Relaxed structures: In0.375Ga0.625As0.8125P0.1875/Al0.3125Ga0.6875As on GaAs(001)

Each layer is strained to the substrate's lattice, and an alloy is one quasirandom cell.

Bulk In0.375Ga0.625As0.8125P0.1875, strained in its (001) plane (13 As, 10 Ga, 6 In and 3 P atoms), relaxed in r2SCAN+rVV10:
32
Lattice="7.9917 0 0 0 7.9917 0 0 0 11.7918" pbc="T T T"
Ga 4.003 4.013 0.638
In 0.001 0.019 0.702
Ga 7.984 3.973 0.671
Ga 3.998 7.972 0.652
As 2.01 3.928 2.066
As 5.98 3.927 2.068
As 2.122 0.067 2.183
As 5.872 0.068 2.184
Ga 2.045 2.03 3.612
Ga 5.947 2.036 3.608
In 2.078 5.96 3.686
In 5.916 5.954 3.677
As 7.987 1.989 4.974
As 4 2.099 5.105
As 7.988 6.014 5.179
P 4.002 5.897 5.3
In 4.03 0.006 6.69
In 7.946 0.051 6.739
In 0.001 3.953 6.689
Ga 3.999 4 6.654
As 2.115 3.994 8.194
As 5.88 3.991 8.194
As 2.011 0 8.31
P 5.97 7.99 8.313
Ga 2.042 2.031 9.627
Ga 5.948 1.983 9.588
Ga 5.923 6.002 9.634
Ga 2.075 5.959 9.673
As 7.982 2.089 10.939
As 7.986 5.9 10.983
As 4.005 1.992 11.053
P 4.007 5.996 11.083

A superlattice of the two layers (9 Al, 44 As, 30 Ga, 9 In and 4 P atoms), relaxed in r2SCAN:
96
Lattice="7.9917 0 0 0 7.9917 0 0 0 34.6632" pbc="T T T"
In 0 0.02 0.736
Ga 3.993 0.038 0.673
Ga 0.007 3.959 0.674
Ga 3.989 3.955 0.664
As 2.005 3.915 2.095
As 5.987 3.911 2.072
As 2.122 0.081 2.209
As 5.867 0.084 2.206
Ga 2.035 2.03 3.648
Ga 5.956 2.042 3.636
In 5.913 5.949 3.676
In 2.08 5.961 3.697
As 7.985 1.993 5.013
As 4.002 2.102 5.125
As 7.984 6.017 5.185
P 4.006 5.898 5.31
In 4.032 0.006 6.704
In 0.001 3.965 6.712
Ga 4.001 4.005 6.669
In 7.947 0.047 6.763
As 2.12 4 8.211
As 5.877 3.997 8.212
As 2.016 0.001 8.33
P 5.968 7.991 8.332
Ga 2.045 2.037 9.645
Ga 5.946 1.987 9.603
Ga 2.079 5.961 9.694
Ga 5.92 6.005 9.653
As 7.981 2.099 10.948
As 7.985 5.895 10.992
As 4.007 1.996 11.078
P 4.009 6.001 11.11
In 0.003 0.021 12.484
Ga 4.009 4.017 12.457
Ga 7.98 3.975 12.482
Ga 3.998 7.976 12.473
As 2.009 3.929 13.873
As 5.984 3.932 13.897
As 2.103 0.07 13.981
As 5.894 0.069 13.983
Ga 2.032 2.029 15.41
Ga 5.961 2.023 15.417
In 2.053 5.964 15.483
In 5.942 5.972 15.496
As 0.002 2.005 16.825
As 3.995 2.022 16.887
As 0.006 5.993 17.05
P 3.992 5.977 17.082
Al 0.002 0.052 18.334
Al 0 3.95 18.338
Al 3.994 7.987 18.316
Ga 3.995 4 18.358
As 2.003 0.027 19.742
As 5.988 0.027 19.737
As 1.992 3.972 19.76
As 5.999 3.971 19.758
Ga 1.994 5.998 21.142
Ga 5.998 5.998 21.14
Ga 2.007 1.996 21.192
Al 5.985 1.993 21.182
As 3.999 1.996 22.597
As 7.989 1.997 22.582
As -0.001 5.996 22.563
As 3.997 5.995 22.558
Ga 0.001 4 23.983
Ga 3.994 4.005 23.988
Ga 0.002 7.987 23.985
Ga 3.994 7.982 23.989
As 1.996 3.996 25.402
As 5.995 3.998 25.399
As 1.996 7.99 25.4
As 5.995 7.987 25.398
Al 1.995 1.996 26.815
Ga 5.994 1.995 26.812
Ga 1.995 5.993 26.808
Ga 5.996 5.993 26.811
As 0.001 1.993 28.239
As 3.994 1.984 28.227
As 0.001 5.994 28.231
As 3.995 6.002 28.218
Ga 3.996 4.001 29.617
Al 7.988 4 29.642
Al 3.999 7.982 29.656
Al 7.988 7.982 29.653
As 2.011 4.001 31.038
As 5.978 4 31.041
As 1.997 7.976 31.067
As 5.994 7.976 31.074
Al 5.981 2.007 32.45
Ga 2.01 2.006 32.452
Ga 2.014 5.975 32.491
Ga 5.978 5.972 32.496
As 7.99 2.069 33.819
As 3.996 1.994 33.872
As 0.002 5.91 33.881
As 3.993 5.993 33.951
